Relaxed structures: CaGa2Se2Te2

Biaxial strain was applied to CaGa2Se2Te2 in the (001) plane. Positive strain is tensile. Indices refer to the conventional cell of the ordered crystal (Cccm). The atoms and the rest of the lattice relaxed, so that the only stress is the imposed one.

CaGa2Se2Te2 (Cccm), relaxed in HSE06:
{"group": "Cccm", "cell": {"a": 6.557, "b": 10.934, "c": 11.266}, "sites": [["Ca", "4a", 0, 0, 0.25], ["Ga", "8l", 0.0115, 0.2667, 0], ["Se", "8l", 0.2212, 0.081, 0], ["Te", "8k", 0.25, 0.25, 0.3234]]}

CaGa2Se2Te2 (Cccm), +1.2% biaxial strain in the (001) plane, relaxed in HSE06:
{"group": "Cccm", "cell": {"a": 6.636, "b": 11.066, "c": 11.193}, "sites": [["Ca", "4a", 0, 0, 0.25], ["Ga", "8l", 0.012, 0.2668, 0.5], ["Se", "8l", 0.2204, 0.0833, 0.5], ["Te", "8k", 0.25, 0.25, 0.1766]]}

CaGa2Se2Te2 (Cccm), +1.2% biaxial strain in the (001) plane, relaxed in PBEsol:
{"group": "Cccm", "cell": {"a": 6.57, "b": 10.877, "c": 10.967}, "sites": [["Ca", "4a", 0, 0, 0.25], ["Ga", "8l", 0.0117, 0.2674, 0.5], ["Se", "8l", 0.219, 0.0787, 0.5], ["Te", "8k", 0.25, 0.25, 0.1814]]}

CaGa2Se2Te2 (Cccm), +1.2% biaxial strain in the (001) plane, relaxed in r2SCAN:
{"group": "Cccm", "cell": {"a": 6.635, "b": 11.044, "c": 11.231}, "sites": [["Ca", "4a", 0, 0, 0.25], ["Ga", "8l", 0.012, 0.2662, 0], ["Se", "8l", 0.2217, 0.0829, 0], ["Te", "8k", 0.25, 0.25, 0.3237]]}

CaGa2Se2Te2 (Cccm), +2.4% biaxial strain in the (001) plane, relaxed in HSE06:
{"group": "Cccm", "cell": {"a": 6.714, "b": 11.197, "c": 11.128}, "sites": [["Ca", "4a", 0, 0, 0.25], ["Ga", "8l", 0.0124, 0.2667, 0.5], ["Se", "8l", 0.2198, 0.0856, 0.5], ["Te", "8k", 0.25, 0.25, 0.1765]]}

CaGa2Se2Te2 (Cccm), +2.4% biaxial strain in the (001) plane, relaxed in PBEsol:
{"group": "Cccm", "cell": {"a": 6.648, "b": 11.006, "c": 10.9}, "sites": [["Ca", "4a", 0, 0, 0.25], ["Ga", "8l", 0.0122, 0.2674, 0.5], ["Se", "8l", 0.2182, 0.0811, 0.5], ["Te", "8k", 0.25, 0.25, 0.1814]]}

CaGa2Se2Te2 (Cccm), +2.4% biaxial strain in the (001) plane, relaxed in r2SCAN:
{"group": "Cccm", "cell": {"a": 6.714, "b": 11.175, "c": 11.166}, "sites": [["Ca", "4a", 0, 0, 0.25], ["Ga", "8l", 0.0124, 0.2662, 0], ["Se", "8l", 0.2209, 0.0851, 0], ["Te", "8k", 0.25, 0.25, 0.3237]]}

CaGa2Se2Te2 (Cccm), +3.6% biaxial strain in the (001) plane, relaxed in HSE06:
{"group": "Cccm", "cell": {"a": 6.793, "b": 11.328, "c": 11.068}, "sites": [["Ca", "4a", 0, 0, 0.25], ["Ga", "8l", 0.0127, 0.2665, 0.5], ["Se", "8l", 0.2192, 0.0879, 0.5], ["Te", "8k", 0.25, 0.25, 0.1765]]}

CaGa2Se2Te2 (Cccm), +3.6% biaxial strain in the (001) plane, relaxed in PBEsol:
{"group": "Cccm", "cell": {"a": 6.726, "b": 11.135, "c": 10.838}, "sites": [["Ca", "4a", 0, 0, 0.25], ["Ga", "8l", 0.0126, 0.2673, 0.5], ["Se", "8l", 0.2175, 0.0834, 0.5], ["Te", "8k", 0.25, 0.25, 0.1814]]}

CaGa2Se2Te2 (Cccm), +3.6% biaxial strain in the (001) plane, relaxed in r2SCAN:
{"group": "Cccm", "cell": {"a": 6.792, "b": 11.305, "c": 11.107}, "sites": [["Ca", "4a", 0, 0, 0.25], ["Ga", "8l", 0.0127, 0.2661, 0], ["Se", "8l", 0.2203, 0.0873, 0], ["Te", "8k", 0.25, 0.25, 0.3238]]}

CaGa2Se2Te2 (Cccm), +3.6% biaxial strain in the (001) plane, other dimensions held, relaxed in HSE06:
{"group": "Cccm", "cell": {"a": 6.793, "b": 11.328, "c": 11.266}, "sites": [["Ca", "4a", 0, 0, 0.25], ["Ga", "8l", 0.0125, 0.2665, 0.5], ["Se", "8l", 0.2193, 0.0882, 0.5], ["Te", "8k", 0.25, 0.25, 0.1743]]}

CaGa2Se2Te2 (Cccm), +3.6% biaxial strain in the (001) plane, other dimensions held, relaxed in PBEsol:
{"group": "Cccm", "cell": {"a": 6.726, "b": 11.135, "c": 11.04}, "sites": [["Ca", "4a", 0, 0, 0.25], ["Ga", "8l", 0.0122, 0.2673, 0.5], ["Se", "8l", 0.2173, 0.0838, 0.5], ["Te", "8k", 0.25, 0.25, 0.1791]]}

CaGa2Se2Te2 (Cccm), +3.6% biaxial strain in the (001) plane, other dimensions held, relaxed in r2SCAN:
{"group": "Cccm", "cell": {"a": 6.792, "b": 11.305, "c": 11.303}, "sites": [["Ca", "4a", 0, 0, 0.25], ["Ga", "8l", 0.0125, 0.2661, 0], ["Se", "8l", 0.2202, 0.0876, 0], ["Te", "8k", 0.25, 0.25, 0.3259]]}
